Relaxed structures: Pbam Bi2Al4O9(010) on P-4m2 Ga2AsP(100) [zincblende (110)]

1 cell of Bi2Al4O9(010) on 2 of Ga2AsP(100), with [001] along [001]; the film is strained by +1.7% and −2.0% in the plane and +0.0% along its normal. The learned potential PET-MAD placed the film on the substrate, for up to three pairs of terminations. DFT then relaxed up to 6 Å on each side of the interface, with the rest of the substrate held and the rest of the film rigid, and the same atoms of each slab alone.

The interface (20 Al, 12 As, 10 Bi, 24 Ga, 45 O and 12 P atoms), relaxed in r2SCAN+rVV10:
123
Lattice="0 5.5611 0 -7.8245 0 0 0 0 60.48" pbc="T T F"
As -3.912 0.17 7.828
As 0 0.17 7.828
Ga -5.869 4.547 8.563
Ga -1.956 4.547 8.563
Ga -7.818 1.435 9.95
Ga -3.906 1.435 9.95
P -5.863 2.784 10.097
P -1.951 2.784 10.097
As -7.821 0.038 11.989
As -3.908 0.038 11.989
Ga -5.864 4.15 12.047
Ga -1.952 4.15 12.047
Ga -3.912 1.439 13.975
Ga 0 1.439 13.975
P -5.868 2.781 13.975
P -1.956 2.781 13.975
As -3.912 0 15.931
As 0 0 15.931
Ga -5.868 4.122 15.931
Ga -1.956 4.122 15.931
Ga -3.912 1.439 17.887
Ga 0 1.439 17.887
P -5.868 2.781 17.887
P -1.956 2.781 17.887
As -3.912 0 19.843
As 0 0 19.843
Ga -5.868 4.122 19.843
Ga -1.956 4.122 19.843
Ga -3.912 1.439 21.799
Ga 0 1.439 21.799
P -5.868 2.781 21.799
P -1.956 2.781 21.799
As -3.912 0 23.755
As 0 0 23.755
Ga -5.868 4.122 23.755
Ga -1.956 4.122 23.755
Ga -7.809 1.457 25.698
P -5.851 2.783 25.715
P -1.971 2.769 25.67
Ga -3.925 1.404 25.762
Ga -1.987 4.159 27.564
As -7.784 5.503 27.624
Ga -5.827 4.057 27.724
As -3.943 0.031 27.811
Ga -7.704 1.74 29.184
P -1.929 2.759 29.416
Ga -4.005 1.675 29.717
P -5.926 3.002 29.85
Bi -2.093 4.936 31.198
O -3.568 1.036 31.453
O -3.444 3.803 32.229
Al -3.061 2.184 32.735
O -1.267 2.09 33.082
O -1.153 4.908 33.135
Al -0.32 0.742 33.991
Al -0.341 3.463 33.98
O -3.912 1.769 34.199
O -6.953 2.1 34.343
O -7.018 4.874 34.437
Al -5.353 2.033 35.133
Bi -3.06 4.955 35.142
O -1.331 0.711 35.533
O -1.351 3.482 35.513
O -5.237 3.453 36.206
O -5.292 0.673 36.268
Al -1.557 2.106 36.623
Bi -6.853 4.817 36.569
O -3.196 2.079 37.228
O -3.178 4.873 37.3
Al -4.279 0.743 37.905
O -0.367 2.074 37.906
Al -4.279 3.422 37.907
O -5.385 4.861 38.469
O -5.361 2.085 38.606
Al -7.017 2.08 39.198
Bi -1.694 4.871 39.232
O -3.288 0.686 39.583
O -3.288 3.472 39.577
O -7.198 0.685 40.282
O -7.203 3.471 40.282
Bi -5.607 4.864 40.63
Al -3.104 2.083 40.664
O -1.448 2.084 41.256
O -1.472 4.862 41.393
Al -0.366 0.744 41.957
O -4.281 2.086 41.954
Al -0.368 3.423 41.954
O -7.086 4.866 42.519
O -7.11 2.083 42.657
Al -5.454 2.084 43.248
Bi -2.951 4.861 43.283
O -1.356 0.695 43.627
O -1.362 3.478 43.631
O -5.27 0.695 44.335
O -5.27 3.479 44.331
Al -1.542 2.084 44.716
Bi -6.863 4.858 44.68
O -3.198 2.081 45.309
O -3.173 4.865 45.446
Al -4.279 0.743 46.007
O -0.367 2.074 46.008
Al -4.279 3.422 46.009
O -5.385 4.861 46.571
O -5.368 2.078 46.689
Al -7.009 2.115 47.303
Bi -1.693 4.804 47.333
O -3.269 0.656 47.628
O -3.335 3.449 47.716
O -7.228 0.72 48.401
O -7.236 3.5 48.395
Al -3.216 2.01 48.768
Bi -5.46 4.979 48.755
O -1.528 4.903 49.467
O -1.638 2.119 49.574
O -4.667 1.619 49.662
Al -0.428 0.77 49.938
Al -0.411 3.496 49.928
O -7.335 2.142 50.794
O -7.482 4.943 50.905
Al -5.55 2.084 51.102
O -5.018 3.708 51.454
O -5.368 0.991 52.438
Bi -6.264 4.774 52.66

The strained slab of Pbam Bi2Al4O9(010) alone (20 Al, 10 Bi and 45 O atoms), relaxed in r2SCAN+rVV10:
75
Lattice="0 5.5611 0 -7.8245 0 0 0 0 34.56" pbc="T T F"
Bi -2.272 4.77 6.575
O -3.205 0.969 6.798
O -3.54 3.699 7.746
Al -3.005 2.077 8.121
O -1.217 2.135 8.431
O -1.1 4.934 8.355
Al -0.3 0.761 9.295
Al -0.318 3.486 9.304
O -3.884 1.625 9.568
O -6.915 2.11 9.657
O -7.018 4.893 9.755
Al -5.334 2.008 10.467
Bi -3.077 4.967 10.471
O -1.32 0.712 10.836
O -1.316 3.491 10.842
O -5.221 3.445 11.52
O -5.298 0.659 11.612
Al -1.543 2.105 11.936
Bi -6.857 4.798 11.893
O -3.187 2.074 12.547
O -3.173 4.872 12.631
Al -4.274 0.736 13.232
O -0.361 2.067 13.233
Al -4.273 3.415 13.233
O -5.379 4.854 13.795
O -5.355 2.078 13.933
Al -7.011 2.073 14.524
Bi -1.688 4.864 14.558
O -3.282 0.679 14.909
O -3.282 3.465 14.904
O -7.192 0.678 15.608
O -7.197 3.465 15.609
Al -3.098 2.076 15.991
Bi -5.601 4.857 15.957
O -1.442 2.077 16.583
O -1.466 4.855 16.719
Al -0.36 0.737 17.284
O -4.275 2.079 17.281
Al -0.362 3.416 17.281
O -7.08 4.859 17.846
O -7.104 2.076 17.983
Al -5.448 2.077 18.575
Bi -2.945 4.854 18.61
O -1.35 0.688 18.954
O -1.356 3.471 18.958
O -5.264 0.688 19.662
O -5.264 3.472 19.657
Al -1.536 2.077 20.042
Bi -6.857 4.851 20.007
O -3.192 2.074 20.635
O -3.167 4.859 20.772
Al -4.274 0.736 21.334
O -0.361 2.067 21.334
Al -4.273 3.415 21.335
O -5.379 4.854 21.897
O -5.362 2.071 22.016
Al -7.003 2.108 22.629
Bi -1.687 4.797 22.66
O -3.263 0.649 22.954
O -3.329 3.442 23.042
O -7.221 0.713 23.727
O -7.23 3.494 23.721
Al -3.21 2.003 24.095
Bi -5.454 4.972 24.082
O -1.521 4.896 24.794
O -1.632 2.113 24.901
O -4.661 1.612 24.988
Al -0.422 0.763 25.265
Al -0.405 3.489 25.255
O -7.329 2.135 26.121
O -7.476 4.936 26.231
Al -5.544 2.077 26.428
O -5.012 3.701 26.781
O -5.362 0.984 27.765
Bi -6.258 4.767 27.987

The interface (20 Al, 12 As, 10 Bi, 24 Ga, 45 O and 12 P atoms), relaxed in r2SCAN+rVV10:
123
Lattice="0 5.5611 0 -7.8245 0 0 0 0 60.48" pbc="T T F"
P -5.868 2.947 7.841
P -1.956 2.947 7.841
Ga -3.914 1.808 8.382
Ga -0.001 1.808 8.382
Ga -5.863 4.116 9.909
Ga -1.951 4.116 9.909
As -7.82 5.553 9.952
As -3.908 5.553 9.952
Ga -7.823 1.444 11.923
Ga -3.91 1.444 11.923
P -5.867 2.796 11.909
P -1.955 2.796 11.909
As -3.912 0 13.87
As 0 0 13.87
Ga -5.868 4.122 13.87
Ga -1.956 4.122 13.87
Ga -3.912 1.439 15.826
Ga 0 1.439 15.826
P -5.868 2.781 15.826
P -1.956 2.781 15.826
As -3.912 0 17.782
As 0 0 17.782
Ga -5.868 4.122 17.782
Ga -1.956 4.122 17.782
Ga -3.912 1.439 19.739
Ga 0 1.439 19.739
P -5.868 2.781 19.739
P -1.956 2.781 19.739
As -3.912 0 21.695
As 0 0 21.695
Ga -5.868 4.122 21.695
Ga -1.956 4.122 21.695
Ga -3.912 1.439 23.651
Ga 0 1.439 23.651
P -5.868 2.781 23.651
P -1.956 2.781 23.651
As -3.891 0.016 25.633
As -0.023 0.006 25.594
Ga -5.855 4.159 25.561
Ga -1.972 4.096 25.65
Ga -0.032 1.482 27.526
P -5.827 2.725 27.46
Ga -3.878 1.372 27.672
P -1.995 2.819 27.691
Ga -5.702 4.459 28.959
As -7.766 5.525 29.39
Ga -2.068 4.402 29.569
As -4 0.248 29.87
Bi -0.195 2.17 31.194
O -1.68 3.813 31.366
O -1.576 1.024 32.173
Al -1.207 4.961 32.672
O -7.144 2.131 33.15
O -7.238 4.871 33.065
Al -6.313 0.681 33.968
Al -6.291 3.528 33.98
O -2.067 4.547 34.135
O -5.099 4.883 34.331
O -5.16 2.095 34.409
Bi -1.197 2.173 35.119
Al -3.488 4.814 35.1
O -7.316 0.703 35.501
O -7.298 3.493 35.52
O -3.369 0.672 36.178
O -3.422 3.456 36.241
Bi -4.984 2.037 36.542
Al -7.52 4.888 36.607
O -1.334 4.862 37.206
O -1.315 2.094 37.28
Al -2.415 0.643 37.885
Al -2.415 3.525 37.884
O -6.328 4.856 37.885
O -3.52 2.082 38.448
O -3.496 4.867 38.585
Bi -7.655 2.092 39.21
Al -5.153 4.862 39.176
O -1.424 0.693 39.556
O -1.424 3.468 39.562
O -5.339 0.692 40.261
O -5.334 3.467 40.26
Bi -3.743 2.085 40.609
Al -1.24 4.865 40.643
O -7.408 4.866 41.235
O -7.433 2.083 41.371
Al -6.328 0.644 41.933
Al -6.326 3.526 41.936
O -2.417 4.868 41.933
O -5.222 2.087 42.498
O -5.246 4.865 42.635
Al -3.59 4.866 43.227
Bi -1.087 2.082 43.262
O -7.322 0.699 43.61
O -7.316 3.477 43.606
O -3.406 0.7 44.309
O -3.406 3.477 44.314
Bi -4.999 2.079 44.659
Al -7.502 4.866 44.694
O -1.333 4.863 45.287
O -1.309 2.087 45.425
Al -2.415 0.643 45.987
Al -2.415 3.525 45.986
O -6.328 4.856 45.986
O -3.52 2.082 46.549
O -3.503 4.86 46.668
Bi -7.653 2.025 47.312
Al -5.145 4.897 47.281
O -1.405 3.438 47.606
O -1.47 0.67 47.694
O -5.372 0.721 48.373
O -5.363 3.502 48.379
Bi -3.595 2.2 48.734
Al -1.352 4.792 48.747
O -7.488 2.124 49.446
O -2.803 4.401 49.641
O -7.598 4.902 49.553
Al -6.371 0.717 49.907
Al -6.388 3.552 49.917
O -5.471 4.925 50.773
O -5.618 2.164 50.883
Al -3.686 4.866 51.081
O -3.154 0.928 51.433
O -3.504 3.773 52.417
Bi -4.4 1.995 52.639
